Relaxed structures from a DFT study of W at the coincidence interface of Ru(0001) with N-terminated wurtzite AlN(000-1)

They can include metastable forms and reference structures, such as a clean host or a free molecule. Learned potentials proposed many of the starting structures, and made any amorphous part.

A periodic cell (Al36N36Ru83W), relaxed in r2SCAN with the first 30 atoms held:
156
Lattice="8.1129 4.684 0 -8.1129 4.684 0 0 0 25.2926" pbc="T T T"
N 0.906 1.561 21.113
N -1.788 3.129 21.113
N 3.62 3.129 21.113
N -4.504 4.696 21.113
N 0.905 4.696 21.113
N 6.314 4.696 21.113
N -1.799 6.245 21.113
N 3.61 6.245 21.113
N 0.916 7.813 21.113
Al -2.707 1.585 21.735
Al 2.702 1.585 21.735
Al -5.381 3.128 21.735
Al 0.028 3.128 21.735
Al -2.707 4.673 21.735
Al 2.701 4.673 21.735
Al -0.002 6.269 21.735
Al -2.676 7.812 21.735
Al -0.003 9.357 21.735
Ru 0.454 0.797 24.233
Ru -3.598 3.129 24.205
Ru -0.901 3.12 24.233
Ru 1.81 3.129 24.205
Ru 4.508 3.12 24.233
Ru -4.94 5.469 24.233
Ru -2.25 5.481 24.233
Ru 0.469 5.469 24.233
Ru 3.159 5.481 24.233
Ru 5.878 5.469 24.233
Ru -0.894 7.813 24.205
Ru 1.803 7.804 24.233
Ru -0.893 1.567 1.021
Ru 1.833 1.574 1.011
Ru -4.958 3.887 1.017
Ru -2.261 3.928 1.017
Ru 0.452 3.887 1.012
Ru 3.147 3.927 1.012
Ru 5.859 3.888 1.017
Ru -3.597 6.251 1.021
Ru -0.872 6.256 1.016
Ru 1.812 6.251 1.021
Ru 4.538 6.256 1.016
Ru 0.444 8.611 1.017
Ru 0.464 0.796 3.129
Ru -3.597 3.13 3.135
Ru -0.901 3.129 3.13
Ru 1.811 3.13 3.149
Ru 4.506 3.129 3.129
Ru -4.947 5.465 3.13
Ru -2.24 5.479 3.133
Ru 0.463 5.464 3.129
Ru 3.168 5.478 3.13
Ru 5.871 5.464 3.132
Ru -0.893 7.814 3.134
Ru 1.802 7.813 3.132
Ru -0.893 1.567 5.284
Ru 1.811 1.569 5.275
Ru -4.951 3.908 5.275
Ru -2.247 3.911 5.276
Ru 0.458 3.909 5.274
Ru 3.162 3.91 5.275
Ru 5.868 3.91 5.274
Ru -3.598 6.252 5.284
Ru -0.894 6.253 5.275
Ru 1.81 6.251 5.284
Ru 4.516 6.252 5.277
Ru 0.458 8.593 5.274
Ru 0.449 0.779 7.412
Ru -3.598 3.13 7.417
Ru -0.881 3.127 7.413
Ru 1.811 3.13 7.434
Ru 4.527 3.125 7.412
Ru -4.953 5.483 7.413
Ru -2.251 5.464 7.421
Ru 0.457 5.484 7.412
Ru 3.155 5.462 7.413
Ru 5.865 5.48 7.42
Ru -0.894 7.814 7.426
Ru 1.82 7.811 7.421
Ru 1.77 1.591 9.534
Ru -4.943 3.946 9.537
Ru -2.219 3.887 9.538
Ru 0.499 3.935 9.534
Ru 3.165 3.864 9.534
Ru 5.871 3.944 9.54
Ru -0.924 6.24 9.54
Ru 4.482 6.241 9.539
Ru 0.486 8.574 9.54
Ru -0.886 1.57 9.55
Ru 1.809 6.245 9.551
Ru -3.603 6.257 9.551
Ru -3.599 3.133 11.54
Ru -0.895 7.817 11.549
Ru 0.375 0.665 11.606
Ru -0.729 3.114 11.576
Ru 4.665 3.116 11.606
Ru -2.323 5.339 11.598
Ru 3.071 5.337 11.577
Ru -5.02 5.623 11.577
Ru 0.395 5.609 11.607
Ru 5.792 5.608 11.599
Ru 1.966 7.81 11.597
W 1.809 3.134 12.083
N 0.011 0.019 13.701
N -2.677 1.546 13.683
N 2.673 1.644 13.653
N 0.092 3.124 13.654
N 5.404 3.125 13.702
N 2.665 4.62 13.654
N -2.69 4.718 13.682
N 0.016 6.242 13.702
N 2.684 7.805 13.682
Al -1.784 3.133 14.185
Al -4.51 4.699 14.185
Al 6.323 4.679 14.238
Al 3.611 6.239 14.186
Al -1.789 6.261 14.238
Al 0.897 7.813 14.237
Al 0.885 1.524 14.303
Al 3.663 3.13 14.303
Al 0.883 4.733 14.304
N -1.785 3.13 16.104
N -4.506 4.698 16.104
N 6.321 4.683 16.147
N 3.609 6.242 16.104
N -1.791 6.258 16.147
N 0.901 7.813 16.147
N 0.911 1.569 16.174
N 3.61 3.129 16.174
N 0.91 4.687 16.175
Al -2.696 1.568 16.7
Al -5.401 3.128 16.699
Al 0 3.128 16.744
Al -8.11 4.682 16.741
Al -2.698 4.69 16.7
Al 2.716 4.697 16.744
Al -5.397 6.245 16.744
Al 0.003 6.259 16.741
Al -2.688 7.812 16.741
N 0.006 0.004 18.633
N -2.699 1.572 18.608
N 2.713 1.565 18.633
N -5.396 3.128 18.608
N 0.005 3.128 18.633
N 5.419 3.129 18.633
N -2.7 4.686 18.608
N 2.713 4.692 18.633
N 0.006 6.253 18.633
Al 0.907 1.563 19.216
Al -1.797 3.129 19.211
Al 3.618 3.129 19.216
Al -4.499 4.688 19.211
Al 0.907 4.694 19.216
Al 6.314 4.696 19.212
Al -1.799 6.245 19.212
Al 3.615 6.253 19.211
Al 0.916 7.812 19.212

A periodic cell (Al36N36Ru83W), relaxed in r2SCAN with the first 30 atoms held:
156
Lattice="8.1129 4.684 0 -8.1129 4.684 0 0 0 25.2926" pbc="T T T"
N 0.906 1.561 21.113
N -1.788 3.129 21.113
N 3.62 3.129 21.113
N -4.504 4.696 21.113
N 0.905 4.696 21.113
N 6.314 4.696 21.113
N -1.799 6.245 21.113
N 3.61 6.245 21.113
N 0.916 7.813 21.113
Al -2.707 1.585 21.735
Al 2.702 1.585 21.735
Al -5.381 3.128 21.735
Al 0.028 3.128 21.735
Al -2.707 4.673 21.735
Al 2.701 4.673 21.735
Al -0.002 6.269 21.735
Al -2.676 7.812 21.735
Al -0.003 9.357 21.735
Ru 0.454 0.797 24.233
Ru -3.598 3.129 24.205
Ru -0.901 3.12 24.233
Ru 1.81 3.129 24.205
Ru 4.508 3.12 24.233
Ru -4.94 5.469 24.233
Ru -2.25 5.481 24.233
Ru 0.469 5.469 24.233
Ru 3.159 5.481 24.233
Ru 5.878 5.469 24.233
Ru -0.894 7.813 24.205
Ru 1.803 7.804 24.233
Ru -0.891 1.569 1.021
Ru 1.836 1.573 1.016
Ru -4.955 3.89 1.017
Ru -2.257 3.929 1.02
Ru 0.453 3.89 1.018
Ru 3.151 3.929 1.017
Ru 5.862 3.89 1.016
Ru -3.595 6.252 1.02
Ru -0.868 6.257 1.017
Ru 1.814 6.253 1.02
Ru 4.541 6.257 1.016
Ru 0.447 8.613 1.017
Ru 0.471 0.795 3.133
Ru -3.591 3.133 3.141
Ru -0.896 3.134 3.137
Ru 1.819 3.133 3.136
Ru 4.513 3.134 3.131
Ru -4.94 5.467 3.134
Ru -2.234 5.48 3.138
Ru 0.466 5.467 3.134
Ru 3.175 5.48 3.132
Ru 5.876 5.469 3.134
Ru -0.886 7.818 3.135
Ru 1.808 7.817 3.132
Ru -0.888 1.565 5.265
Ru 1.818 1.571 5.276
Ru -4.947 3.919 5.27
Ru -2.238 3.915 5.293
Ru 0.471 3.92 5.268
Ru 3.171 3.915 5.277
Ru 5.874 3.914 5.275
Ru 4.524 6.249 5.271
Ru -3.596 6.257 5.266
Ru -0.88 6.256 5.271
Ru 1.819 6.256 5.272
Ru 0.467 8.599 5.277
Ru 0.466 0.791 7.424
Ru -3.594 3.133 7.42
Ru -0.866 3.127 7.414
Ru 1.821 3.133 7.426
Ru 4.537 3.132 7.424
Ru -4.938 5.485 7.424
Ru -2.24 5.482 7.421
Ru 0.474 5.485 7.423
Ru 3.168 5.475 7.425
Ru 5.88 5.486 7.422
Ru -0.883 7.821 7.425
Ru 1.833 7.814 7.426
Ru 1.799 1.564 9.547
Ru 3.202 3.897 9.547
Ru 5.886 3.947 9.544
Ru 0.489 3.954 9.55
Ru -0.892 6.253 9.546
Ru 0.5 8.581 9.547
Ru -0.882 1.56 9.564
W -2.209 3.897 9.574
Ru -4.939 3.954 9.554
Ru 4.506 6.237 9.553
Ru -3.594 6.263 9.566
Ru 1.825 6.262 9.564
Ru 0.403 0.666 11.615
Ru -3.576 3.138 11.583
Ru -0.699 3.107 11.633
Ru 1.844 3.134 11.561
Ru 4.68 3.139 11.615
Ru -2.299 5.372 11.63
Ru 3.101 5.354 11.611
Ru -5.003 5.603 11.621
Ru 0.398 5.6 11.618
Ru 5.812 5.608 11.622
Ru -0.872 7.821 11.557
Ru 1.97 7.811 11.624
N -0.008 0.018 13.684
N -0.03 3.123 13.725
N 5.379 3.117 13.694
N -2.716 4.692 13.684
N 2.697 4.7 13.682
N -5.407 6.232 13.689
N -0.001 6.231 13.691
N 5.41 6.233 13.69
N 2.666 7.802 13.701
Al 0.894 1.568 14.246
Al -1.819 3.124 14.246
Al 3.59 3.124 14.241
Al -4.52 4.676 14.244
Al 0.893 4.68 14.25
Al 6.3 4.678 14.242
Al -1.814 6.245 14.243
Al 3.596 6.251 14.241
Al 0.879 7.809 14.245
N 3.593 3.125 16.148
N -4.512 4.681 16.149
N 6.306 4.681 16.148
N -1.807 6.249 16.148
N 3.603 6.25 16.147
N 0.9 1.565 16.151
N -1.818 3.125 16.153
N 0.9 4.684 16.154
N 0.886 7.81 16.151
Al -0.006 0.004 16.729
Al 2.7 1.561 16.728
Al -0.008 3.125 16.723
Al 5.401 3.124 16.725
Al -2.711 4.686 16.729
Al 2.7 4.688 16.729
Al -0.005 6.246 16.729
Al 5.404 6.246 16.728
Al 2.695 7.808 16.725
N -0.001 0.003 18.63
N -2.705 1.565 18.629
N 2.704 1.566 18.629
N -5.408 3.126 18.627
N 0.001 3.126 18.627
N 5.41 3.126 18.627
N -2.705 4.687 18.63
N 2.705 4.687 18.63
N -0.001 6.25 18.63
Al 0.901 1.563 19.208
Al -1.799 3.126 19.207
Al 3.61 3.126 19.209
Al -4.508 4.69 19.208
Al 0.9 4.69 19.208
Al 6.309 4.69 19.209
Al -1.804 6.247 19.209
Al 3.605 6.247 19.209
Al 0.905 7.811 19.208

A periodic cell (Al36N36Ru83W), relaxed in r2SCAN with the first 30 atoms held:
156
Lattice="8.1129 4.684 0 -8.1129 4.684 0 0 0 25.2926" pbc="T T T"
N 0.906 1.561 21.113
N -1.788 3.129 21.113
N 3.62 3.129 21.113
N -4.504 4.696 21.113
N 0.905 4.696 21.113
N 6.314 4.696 21.113
N -1.799 6.245 21.113
N 3.61 6.245 21.113
N 0.916 7.813 21.113
Al -2.707 1.585 21.735
Al 2.702 1.585 21.735
Al -5.381 3.128 21.735
Al 0.028 3.128 21.735
Al -2.707 4.673 21.735
Al 2.701 4.673 21.735
Al -0.002 6.269 21.735
Al -2.676 7.812 21.735
Al -0.003 9.357 21.735
Ru 0.454 0.797 24.233
Ru -3.598 3.129 24.205
Ru -0.901 3.12 24.233
Ru 1.81 3.129 24.205
Ru 4.508 3.12 24.233
Ru -4.94 5.469 24.233
Ru -2.25 5.481 24.233
Ru 0.469 5.469 24.233
Ru 3.159 5.481 24.233
Ru 5.878 5.469 24.233
Ru -0.894 7.813 24.205
Ru 1.803 7.804 24.233
Ru -0.893 1.568 1.024
Ru 1.833 1.573 1.017
Ru -4.958 3.889 1.017
Ru -2.26 3.928 1.017
Ru 0.451 3.889 1.017
Ru 3.149 3.928 1.016
Ru 5.86 3.889 1.018
Ru -3.597 6.252 1.02
Ru -0.871 6.257 1.016
Ru 1.811 6.252 1.021
Ru 4.538 6.257 1.016
Ru 0.444 8.612 1.017
Ru 0.465 0.795 3.138
Ru -3.595 3.131 3.138
Ru -0.9 3.131 3.137
Ru 1.811 3.131 3.138
Ru 4.508 3.131 3.131
Ru -4.946 5.466 3.132
Ru -2.239 5.479 3.132
Ru 0.462 5.467 3.132
Ru 3.169 5.479 3.132
Ru 5.871 5.466 3.138
Ru -0.892 7.817 3.138
Ru 1.805 7.815 3.131
Ru -0.894 1.569 5.29
Ru 1.814 1.572 5.27
Ru -4.952 3.912 5.275
Ru -2.25 3.913 5.271
Ru 0.463 3.914 5.269
Ru 3.164 3.912 5.276
Ru 5.867 3.907 5.269
Ru -3.598 6.253 5.271
Ru -0.893 6.252 5.276
Ru 1.81 6.253 5.272
Ru 4.51 6.257 5.27
Ru 0.457 8.59 5.27
Ru 0.461 0.783 7.418
Ru -3.598 3.131 7.422
Ru -0.887 3.136 7.417
Ru 1.811 3.133 7.423
Ru 4.521 3.131 7.422
Ru -4.95 5.479 7.423
Ru -2.248 5.471 7.423
Ru 0.458 5.482 7.426
Ru 3.158 5.469 7.426
Ru 5.863 5.477 7.417
Ru -0.892 7.816 7.422
Ru 1.82 7.813 7.425
Ru 1.794 1.571 9.545
Ru -4.942 3.941 9.543
Ru -2.238 3.897 9.544
Ru 3.182 3.892 9.544
Ru 5.877 3.928 9.543
Ru -0.921 6.249 9.545
W -0.894 1.571 9.612
Ru 0.473 3.945 9.551
Ru -3.598 6.255 9.561
Ru 1.811 6.255 9.567
Ru 4.481 6.252 9.553
Ru 0.479 8.568 9.553
Ru 0.422 0.663 11.635
Ru -3.59 3.131 11.567
Ru 1.803 3.13 11.567
Ru 4.654 3.126 11.61
Ru -0.763 3.163 11.634
Ru 3.081 5.344 11.614
Ru -2.318 5.358 11.61
Ru -5.013 5.598 11.612
Ru 0.387 5.613 11.616
Ru 5.775 5.572 11.637
Ru -0.895 7.829 11.568
Ru 1.967 7.81 11.613
N 0.003 0.019 13.697
N -2.681 1.559 13.7
N -0.005 3.114 13.698
N 5.4 3.123 13.687
N -2.691 4.702 13.685
N 2.718 4.706 13.689
N -5.391 6.235 13.688
N 0.02 6.232 13.692
N 2.691 7.806 13.69
Al 3.607 3.127 14.239
Al -4.498 4.681 14.239
Al 0.912 4.679 14.242
Al -1.792 6.253 14.24
Al 3.618 6.255 14.242
Al 0.9 7.81 14.241
Al 0.911 1.565 14.252
Al -1.798 3.127 14.251
Al 6.317 4.684 14.252
N 3.607 3.127 16.146
N -4.497 4.682 16.146
N 0.912 4.682 16.148
N -1.793 6.253 16.146
N 3.616 6.254 16.148
N 0.902 7.811 16.148
N 0.913 1.567 16.154
N -1.799 3.129 16.154
N 6.317 4.683 16.154
Al 0.007 0.004 16.729
Al -2.697 1.565 16.728
Al -5.404 3.126 16.726
Al 0.007 3.126 16.729
Al 5.413 3.125 16.727
Al -2.696 4.691 16.728
Al 2.713 4.69 16.726
Al -5.399 6.247 16.727
Al 0.009 6.247 16.725
N 0.007 0.003 18.63
N -2.697 1.567 18.63
N 2.712 1.567 18.629
N -5.401 3.128 18.628
N 0.009 3.127 18.63
N 5.416 3.127 18.629
N -2.698 4.689 18.629
N 2.712 4.688 18.628
N 0.007 6.25 18.628
Al 0.908 1.563 19.209
Al -1.792 3.128 19.209
Al 3.616 3.128 19.209
Al -4.501 4.691 19.209
Al 0.908 4.691 19.209
Al 6.316 4.691 19.209
Al -1.797 6.248 19.209
Al 3.612 6.248 19.209
Al 0.912 7.811 19.209

A periodic cell (Al36N36Ru83W), relaxed in r2SCAN with the first 30 atoms held:
156
Lattice="8.1129 4.684 0 -8.1129 4.684 0 0 0 25.2926" pbc="T T T"
N 0.906 1.561 21.113
N -1.788 3.129 21.113
N 3.62 3.129 21.113
N -4.504 4.696 21.113
N 0.905 4.696 21.113
N 6.314 4.696 21.113
N -1.799 6.245 21.113
N 3.61 6.245 21.113
N 0.916 7.813 21.113
Al -2.707 1.585 21.735
Al 2.702 1.585 21.735
Al -5.381 3.128 21.735
Al 0.028 3.128 21.735
Al -2.707 4.673 21.735
Al 2.701 4.673 21.735
Al -0.002 6.269 21.735
Al -2.676 7.812 21.735
Al -0.003 9.357 21.735
Ru 0.454 0.797 24.233
Ru -3.598 3.129 24.205
Ru -0.901 3.12 24.233
Ru 1.81 3.129 24.205
Ru 4.508 3.12 24.233
Ru -4.94 5.469 24.233
Ru -2.25 5.481 24.233
Ru 0.469 5.469 24.233
Ru 3.159 5.481 24.233
Ru 5.878 5.469 24.233
Ru -0.894 7.813 24.205
Ru 1.803 7.804 24.233
Ru -0.892 1.563 1.02
Ru 1.831 1.567 1.016
Ru -4.958 3.884 1.016
Ru -2.261 3.923 1.016
Ru 0.45 3.885 1.016
Ru 3.148 3.923 1.016
Ru 5.859 3.884 1.016
Ru -3.598 6.247 1.019
Ru 1.811 6.247 1.019
Ru -0.872 6.251 1.015
Ru 4.537 6.252 1.015
Ru 0.443 8.608 1.017
Ru 0.463 0.784 3.14
Ru -3.598 3.122 3.134
Ru -0.901 3.123 3.13
Ru 1.809 3.122 3.134
Ru 4.507 3.123 3.13
Ru -4.948 5.454 3.131
Ru -2.24 5.468 3.132
Ru 0.461 5.456 3.13
Ru 3.168 5.469 3.132
Ru 5.87 5.454 3.131
Ru -0.895 7.806 3.134
Ru 1.804 7.807 3.129
Ru -0.895 1.555 5.27
Ru 1.808 1.554 5.273
Ru -4.952 3.898 5.274
Ru -2.248 3.898 5.273
Ru 0.456 3.896 5.275
Ru 3.162 3.897 5.273
Ru 5.864 3.898 5.275
Ru -3.599 6.239 5.269
Ru -0.896 6.237 5.272
Ru 1.81 6.238 5.267
Ru 4.513 6.238 5.273
Ru 0.457 8.58 5.276
Ru 0.449 0.763 7.426
Ru -3.599 3.112 7.426
Ru -0.883 3.115 7.409
Ru 1.805 3.121 7.41
Ru 4.519 3.108 7.424
Ru -2.255 5.448 7.416
Ru 3.154 5.45 7.417
Ru -4.947 5.452 7.414
Ru 0.457 5.463 7.419
Ru 5.86 5.453 7.411
Ru -0.905 7.796 7.409
Ru 1.827 7.792 7.407
Ru -0.891 1.542 9.549
Ru 1.779 1.536 9.519
Ru -4.946 3.925 9.548
Ru -2.221 3.868 9.54
Ru 0.461 3.914 9.542
Ru 3.182 3.871 9.539
Ru 5.868 3.92 9.545
Ru -0.925 6.214 9.531
Ru 4.48 6.22 9.537
Ru 0.475 8.561 9.543
Ru -3.597 6.23 9.556
Ru 1.811 6.228 9.554
Ru 1.798 3.095 11.549
Ru -3.591 3.109 11.55
Ru -0.735 3.1 11.614
Ru 4.646 3.108 11.61
Ru -2.328 5.316 11.615
Ru 3.077 5.315 11.619
Ru -5.037 5.578 11.605
Ru 0.388 5.577 11.599
Ru 5.785 5.571 11.61
Ru -0.928 7.761 11.552
Ru 1.976 7.782 11.61
W 0.361 0.583 11.683
N 0.042 0.092 13.697
N -2.683 1.575 13.684
N 2.719 1.579 13.7
N -5.416 3.142 13.695
N -0.004 3.147 13.71
N 5.41 3.147 13.69
N -2.69 4.728 13.692
N 2.721 4.729 13.695
N 0.018 6.273 13.675
Al -1.8 3.151 14.24
Al 3.616 3.155 14.239
Al -4.497 4.704 14.239
Al 0.913 4.716 14.237
Al 6.321 4.712 14.243
Al -1.79 6.274 14.24
Al 3.62 6.275 14.24
Al 0.912 7.838 14.238
Al 0.935 1.637 14.312
N -1.799 3.145 16.149
N 3.612 3.146 16.147
N -4.496 4.702 16.148
N 0.913 4.706 16.146
N 6.326 4.703 16.146
N -1.789 6.272 16.147
N 3.62 6.272 16.148
N 0.904 7.834 16.144
N 0.917 1.593 16.185
Al 0.01 0.021 16.738
Al -2.694 1.582 16.728
Al 2.726 1.582 16.74
Al -5.4 3.144 16.725
Al 5.418 3.144 16.725
Al 0.003 3.155 16.738
Al -2.694 4.707 16.726
Al 2.715 4.708 16.726
Al 0.011 6.268 16.727
N 0.008 0.014 18.634
N -2.695 1.577 18.629
N 2.716 1.577 18.635
N -5.4 3.138 18.627
N 0.008 3.141 18.634
N 5.419 3.138 18.627
N -2.696 4.699 18.628
N 2.712 4.698 18.627
N 0.009 6.263 18.627
Al 0.91 1.575 19.211
Al -1.793 3.138 19.212
Al 3.619 3.139 19.212
Al -4.499 4.699 19.212
Al 0.909 4.703 19.212
Al 6.317 4.701 19.212
Al -1.795 6.258 19.21
Al 3.613 6.257 19.209
Al 0.914 7.821 19.212

A slab (Al36N36Ru84W, net moment 0.4 μB), relaxed in r2SCAN with the first 30 atoms held:
157
Lattice="8.1129 4.684 0 -8.1129 4.684 0 0 0 36.14" pbc="T T F"
N 0.907 1.561 13.848
N -1.787 3.129 13.848
N 3.621 3.129 13.848
N -4.502 4.696 13.848
N 0.906 4.696 13.848
N 6.315 4.696 13.848
N -1.798 6.245 13.848
N 3.611 6.245 13.848
N 0.917 7.813 13.848
Al -2.706 1.585 14.47
Al 2.703 1.585 14.47
Al -5.38 3.128 14.47
Al 0.029 3.128 14.47
Al -2.706 4.672 14.47
Al 2.702 4.672 14.47
Al -0.001 6.269 14.47
Al -2.675 7.812 14.47
Al -0.002 9.356 14.47
Ru -3.597 3.128 16.94
Ru 1.811 3.128 16.94
Ru -0.893 7.812 16.94
Ru 0.455 0.797 16.967
Ru -0.9 3.12 16.967
Ru 4.509 3.12 16.967
Ru -4.939 5.469 16.967
Ru -2.249 5.481 16.967
Ru 0.47 5.468 16.967
Ru 3.16 5.481 16.967
Ru 5.879 5.468 16.967
Ru 1.804 7.804 16.967
W -6.3 4.69 5.457
N -5.477 3.262 6.292
N -7.949 4.69 6.291
N -5.477 6.117 6.292
N -2.686 1.585 6.544
N -0.004 3.151 6.525
N -2.67 4.69 6.525
N 2.692 4.69 6.543
N -0.004 6.229 6.525
N -2.686 7.794 6.544
Al -1.782 3.149 6.905
Al 3.659 3.207 6.911
Al 0.887 4.69 6.904
Al 6.227 4.69 6.912
Al -1.782 6.23 6.905
Al 3.658 6.172 6.911
Al 0.807 1.746 7.137
Al -4.292 4.69 7.138
Al 0.807 7.633 7.137
N -1.792 3.131 8.938
N 3.592 3.089 8.86
N 0.906 4.69 8.937
N 6.363 4.69 8.86
N -1.793 6.248 8.938
N 3.592 6.29 8.86
N 0.921 1.547 8.956
N -4.521 4.69 8.956
N 0.922 7.832 8.956
Al -2.691 1.577 9.385
Al 2.702 4.689 9.384
Al -2.69 7.803 9.386
Al -0.004 0.005 9.514
Al 2.719 1.579 9.514
Al -5.393 3.117 9.514
Al -0.008 3.159 9.457
Al -2.661 4.689 9.457
Al -0.009 6.221 9.457
N -2.702 1.56 11.347
N 5.414 3.137 11.347
N 2.722 4.688 11.346
N 0.006 0.004 11.401
N 2.713 1.571 11.401
N -5.397 3.127 11.401
N 0.013 3.124 11.385
N -2.701 4.688 11.385
N 0.01 6.257 11.385
Al 0.905 1.571 11.943
Al -1.796 3.121 11.91
Al 3.625 3.142 11.922
Al -4.493 4.693 11.943
Al 0.918 4.693 11.91
Al 6.302 4.693 11.922
Al 3.62 6.235 11.922
Al -1.801 6.256 11.911
Al 0.91 7.806 11.943
Ru -0.892 1.567 19.045
Ru 1.835 1.572 19.042
Ru -4.957 3.888 19.042
Ru -2.259 3.928 19.042
Ru 0.452 3.888 19.043
Ru 3.149 3.928 19.042
Ru 5.861 3.888 19.043
Ru -3.596 6.251 19.045
Ru -0.869 6.255 19.042
Ru 1.812 6.251 19.045
Ru 4.539 6.255 19.042
Ru 0.445 8.612 19.042
Ru 0.466 0.794 21.161
Ru -3.597 3.128 21.162
Ru -0.903 3.13 21.161
Ru 1.812 3.128 21.162
Ru 4.506 3.13 21.161
Ru -4.946 5.462 21.161
Ru -2.239 5.478 21.161
Ru 0.463 5.462 21.161
Ru 3.17 5.478 21.161
Ru 5.871 5.462 21.161
Ru -0.893 7.812 21.162
Ru 1.802 7.814 21.16
Ru -0.893 1.567 23.307
Ru 1.813 1.567 23.308
Ru -4.951 3.907 23.307
Ru -2.247 3.91 23.308
Ru 0.458 3.907 23.307
Ru 3.162 3.91 23.308
Ru 5.867 3.907 23.307
Ru -3.598 6.25 23.307
Ru -0.892 6.251 23.308
Ru 1.811 6.251 23.307
Ru 4.517 6.251 23.308
Ru 0.458 8.594 23.308
Ru 0.459 0.785 25.447
Ru -3.597 3.129 25.447
Ru -0.891 3.129 25.447
Ru 1.811 3.129 25.447
Ru 4.517 3.129 25.447
Ru -4.95 5.472 25.447
Ru -2.246 5.469 25.447
Ru 0.459 5.472 25.447
Ru 3.163 5.469 25.447
Ru 5.867 5.472 25.447
Ru -0.893 7.813 25.447
Ru 1.813 7.812 25.447
Ru -0.891 1.569 27.58
Ru 1.814 1.569 27.581
Ru -4.947 3.911 27.581
Ru -2.243 3.911 27.581
Ru 0.462 3.911 27.581
Ru 3.166 3.911 27.581
Ru 5.871 3.911 27.581
Ru -3.595 6.253 27.58
Ru -0.89 6.253 27.581
Ru 1.814 6.253 27.58
Ru 4.519 6.253 27.581
Ru 0.462 8.595 27.581
Ru 0.463 0.789 29.626
Ru -3.595 3.13 29.626
Ru -0.891 3.131 29.626
Ru 1.814 3.13 29.626
Ru 4.518 3.131 29.626
Ru -4.946 5.472 29.626
Ru -2.241 5.473 29.626
Ru 0.462 5.472 29.626
Ru 3.167 5.473 29.626
Ru 5.871 5.472 29.626
Ru -0.89 7.814 29.626
Ru 1.814 7.815 29.626
